Relaxed point defects in MgN2Be8C3 (P-3m1)

Each is one defect in a periodic cell, named by the atoms that it adds and removes. Nearby atoms may have rearranged, and its site needn't be the most stable one. Unless it was free, the lattice is the bulk crystal's, which may come from another functional.

One N vacancy (Be72C27Mg9N17), relaxed in r2SCAN:
125
Lattice="-9.0422 0 0 4.5211 -7.8308 0 -13.5633 7.8308 12.5372" pbc="T T T"
N -1.506 -6.096 1.394
N 1.506 -6.096 1.394
N -6.024 -3.477 1.394
N -3.018 -3.477 1.394
N 0 -3.48 1.393
N -7.53 -0.869 1.394
N -4.521 -0.87 1.39
N -1.512 -0.869 1.394
Be -7.54 -4.348 1.89
Be -1.502 -4.348 1.89
Be -4.521 -4.185 1.927
Be -9.042 -1.745 1.89
Be -6.015 -1.733 1.882
Be -3.027 -1.733 1.882
Be -10.692 0.788 1.927
Be -7.392 0.788 1.927
Be -4.521 0.855 1.882
Be -4.521 -0.87 3.15
Be -9.042 1.74 3.134
Be -9.042 -3.48 3.154
Be -6.051 -3.473 3.164
Be -2.991 -3.473 3.164
Be -10.544 -0.894 3.164
Be -7.54 -0.894 3.164
Be -12.074 1.757 3.164
Be -6.01 1.757 3.164
C -4.521 -4.357 3.734
C -10.544 0.873 3.734
C -7.54 0.873 3.734
C -7.538 -4.349 3.766
C -1.504 -4.349 3.766
C -9.042 -1.743 3.766
C -6.03 -1.741 3.763
C -3.013 -1.741 3.763
C -4.521 0.872 3.763
Be -10.543 -2.614 4.408
Be -7.542 -2.614 4.408
Be -4.521 -2.604 4.392
Be -12.062 -0.003 4.392
Be -9.042 -0.001 4.388
Be -6.022 -0.003 4.392
Be -13.563 2.618 4.408
Be -10.55 2.611 4.388
Be -7.534 2.611 4.388
Be -12.055 -1.741 5.652
Be -9.042 -1.739 5.655
Be -6.029 -1.741 5.652
Be -13.563 0.872 5.652
Be -10.548 0.871 5.65
Be -7.536 0.871 5.65
Be -15.072 3.48 5.655
Be -12.055 3.48 5.655
Be -9.042 3.479 5.65
C -10.549 -2.61 6.271
C -7.535 -2.61 6.271
C -4.521 -2.613 6.262
C -12.054 0.001 6.262
C -9.042 0.003 6.26
C -6.03 0.001 6.262
C -13.563 2.61 6.271
C -10.547 2.609 6.26
C -7.537 2.609 6.26
Be -9.042 -3.48 6.895
Be -6.027 -3.48 6.892
Be -3.015 -3.48 6.892
Be -10.55 -0.869 6.892
Be -7.535 -0.869 6.892
Be -4.521 -0.87 6.89
Be -12.056 1.739 6.892
Be -9.042 1.74 6.89
Be -6.028 1.739 6.892
Be -10.549 -2.611 8.147
Be -7.536 -2.611 8.147
Be -4.521 -2.612 8.147
Be -12.055 0.001 8.147
Be -9.042 0.002 8.148
Be -6.03 0.001 8.147
Be -13.563 2.611 8.147
Be -10.548 2.609 8.148
Be -7.537 2.609 8.148
C -13.563 -0.87 8.768
C -10.548 -0.868 8.774
C -7.536 -0.868 8.774
C -15.072 1.74 8.774
C -12.054 1.74 8.774
C -9.042 1.74 8.774
C -16.579 4.349 8.774
C -10.548 4.349 8.774
C -13.563 4.35 8.775
Be -12.056 -1.74 9.383
Be -9.042 -1.74 9.386
Be -6.028 -1.74 9.383
Be -13.563 0.87 9.383
Be -10.545 0.873 9.388
Be -7.539 0.873 9.388
Be -15.07 3.48 9.386
Be -12.057 3.48 9.386
Be -9.042 3.475 9.388
Be -13.563 -0.87 10.639
Be -10.549 -0.874 10.647
Be -7.535 -0.874 10.647
Be -15.067 1.742 10.647
Be -12.06 1.742 10.647
Be -16.574 4.352 10.647
Be -10.552 4.352 10.647
Be -9.042 1.74 10.666
Be -13.563 4.35 10.651
N -13.563 0.87 11.142
N -15.069 3.481 11.148
N -12.057 3.481 11.148
N -19.592 6.09 11.142
N -16.577 6.09 11.142
N -13.563 6.089 11.148
N -16.579 0.871 11.155
N -10.548 0.871 11.155
N -18.084 3.478 11.155
Mg -15.064 -0.004 12.508
Mg -12.062 -0.004 12.508
Mg -16.546 2.628 12.52
Mg -13.563 2.61 12.529
Mg -10.58 2.628 12.52
Mg -18.084 5.228 12.508
Mg -15.071 5.221 12.529
Mg -12.056 5.221 12.529
Mg -13.563 7.795 12.52
